Relaxed crystal structures

Al2Sb4O13 (C2/m), relaxed in r2SCAN:
{"group": "C2/m", "cell": {"a": 12.545, "b": 3.86, "c": 10.009, "beta": 101.43}, "sites": [["Sb", "4i", 0.3498, 0, -0.0152], ["Sb", "4i", 0.4046, 0, 0.3713], ["Al", "4i", 0.7126, 0, 0.3809], ["O", "4i", 0.1875, 0, 0.0015], ["O", "4i", 0.8727, 0, 0.3845], ["O", "4i", 0.2505, 0, 0.4143], ["O", "2b", 0.5, 0, 0], ["O", "4i", 0.3834, 0, 0.1832], ["O", "4i", 0.6764, 0, 0.205], ["O", "4i", 0.5666, 0, 0.4193]]}
